Relaxed surfaces of SrCaNi2B2N2 (P4/nmm)

Miller indices refer to the conventional cell with roughly a = 3.6 Å, c = 15.2 Å. A slab's termination, or an adsorbate's site, needn't be the most stable one. Unless it was free, the lattice is the bulk crystal's, which may come from another functional.

A (001) slab (4 B, 2 Ca, 4 N, 4 Ni and 2 Sr atoms), relaxed in r2SCAN+rVV10:
16
Lattice="3.5974 0 0 0 3.5974 0 0 0 28.0318" pbc="T T F"
Sr 0.899 0.899 7.612
N 2.698 2.698 7.836
B 2.698 2.698 9.22
Ni 2.698 0.899 10.311
Ni 0.899 2.698 10.311
B 0.899 0.899 11.421
N 0.899 0.899 12.806
Ca 2.698 2.698 12.821
Ca 0.899 0.899 15.21
N 2.698 2.698 15.226
B 2.698 2.698 16.611
Ni 2.698 0.899 17.721
Ni 0.899 2.698 17.721
B 0.899 0.899 18.812
N 0.899 0.899 20.196
Sr 2.698 2.698 20.42

A (001) slab with B2CaNi2Sr beyond the crystal's formula (16 B, 8 Ca, 14 N, 16 Ni and 8 Sr atoms), relaxed in r2SCAN+rVV10:
62
Lattice="3.5974 0 0 0 7.1948 0 0 0 43.2538" pbc="T T F"
Sr 0.899 2.725 7.628
Sr 0.899 6.267 7.628
N 2.698 4.496 7.817
B 2.698 4.496 9.22
B 2.698 0.898 9.447
Ni 0.899 0.898 10.238
Ni 2.698 2.693 10.274
Ni 0.899 4.496 10.311
Ni 2.698 6.298 10.275
B 0.899 2.684 11.417
B 0.899 6.308 11.417
Ca 2.698 0.899 12.819
N 0.899 2.707 12.8
Ca 2.698 4.496 12.824
N 0.899 6.285 12.8
N 2.698 0.899 15.219
Ca 0.899 2.699 15.206
N 2.698 4.497 15.222
Ca 0.899 6.294 15.206
B 2.698 0.899 16.605
B 2.698 4.497 16.608
Ni 0.899 0.899 17.71
Ni 2.698 2.697 17.712
Ni 0.899 4.497 17.711
Ni 2.698 6.296 17.712
B 0.899 2.698 18.83
B 0.899 6.295 18.83
N 0.899 2.698 20.219
N 0.899 6.296 20.219
Sr 2.698 0.899 20.331
Sr 2.698 4.497 20.331
Sr 0.899 2.698 22.923
Sr 0.899 6.296 22.922
N 2.698 0.9 23.034
N 2.698 4.497 23.034
B 2.698 0.899 24.424
B 2.698 4.497 24.424
Ni 0.899 0.9 25.542
Ni 2.698 2.698 25.544
Ni 0.899 4.496 25.542
Ni 2.698 6.296 25.542
B 0.899 2.698 26.649
B 0.899 6.296 26.646
Ca 2.698 0.899 28.048
N 0.899 2.698 28.035
Ca 2.698 4.498 28.048
N 0.899 6.296 28.031
Ca 0.899 2.699 30.435
Ca 0.899 6.296 30.43
N 2.698 0.891 30.454
N 2.698 4.507 30.454
B 2.698 0.913 31.837
B 2.698 4.484 31.837
Ni 2.698 6.297 32.943
Ni 0.899 0.904 32.979
Ni 2.698 2.699 33.016
Ni 0.899 4.494 32.979
B 0.899 2.699 33.807
B 0.899 6.297 34.034
N 0.899 6.297 35.437
Sr 2.698 0.873 35.626
Sr 2.698 4.526 35.626

A (001) slab with B2Ca2Ni4Sr2 beyond the crystal's formula (14 B, 8 Ca, 12 N, 16 Ni and 8 Sr atoms), relaxed in r2SCAN+rVV10:
58
Lattice="5.0875 0 0 0 5.0875 0 0 0 43.2538" pbc="T T F"
Sr 1.272 0 7.936
Sr 3.816 2.544 7.936
B 1.272 2.544 9.561
Ni 2.555 1.26 10.334
Ni 5.076 1.26 10.334
Ni 2.555 3.827 10.334
Ni 5.076 3.827 10.334
B 1.272 0 11.419
B 3.816 2.544 11.419
N 1.272 0 12.808
Ca 3.816 0 12.831
Ca 1.272 2.544 12.809
N 3.816 2.544 12.808
Ca 1.272 0 15.202
N 3.816 0 15.239
N 1.272 2.544 15.232
Ca 3.816 2.544 15.202
B 3.816 0 16.623
B 1.272 2.544 16.617
Ni 0 1.272 17.717
Ni 2.543 1.272 17.717
Ni 0 3.815 17.717
Ni 2.543 3.815 17.717
B 1.272 0 18.828
B 3.816 2.544 18.828
N 1.272 0 20.219
N 3.816 2.544 20.219
Sr 3.816 0 20.332
Sr 1.272 2.544 20.332
Sr 1.272 0 22.922
Sr 3.816 2.544 22.921
N 3.816 0 23.035
N 1.272 2.544 23.035
B 3.816 0 24.426
B 1.272 2.544 24.426
Ni 0 1.271 25.537
Ni 2.543 1.271 25.537
Ni 0 3.816 25.537
Ni 2.543 3.816 25.537
B 1.272 0 26.637
B 3.816 2.544 26.631
N 1.272 0 28.022
N 3.816 2.544 28.015
Ca 3.816 0 28.052
Ca 1.272 2.544 28.052
Ca 1.272 0 30.445
N 3.816 0 30.446
N 1.272 2.544 30.446
Ca 3.816 2.544 30.423
B 3.816 0 31.835
B 1.272 2.544 31.835
Ni 2.555 1.283 32.92
Ni 5.076 1.283 32.92
Ni 2.555 3.804 32.92
Ni 5.076 3.804 32.92
B 1.272 0 33.693
Sr 3.816 0 35.317
Sr 1.272 2.544 35.317
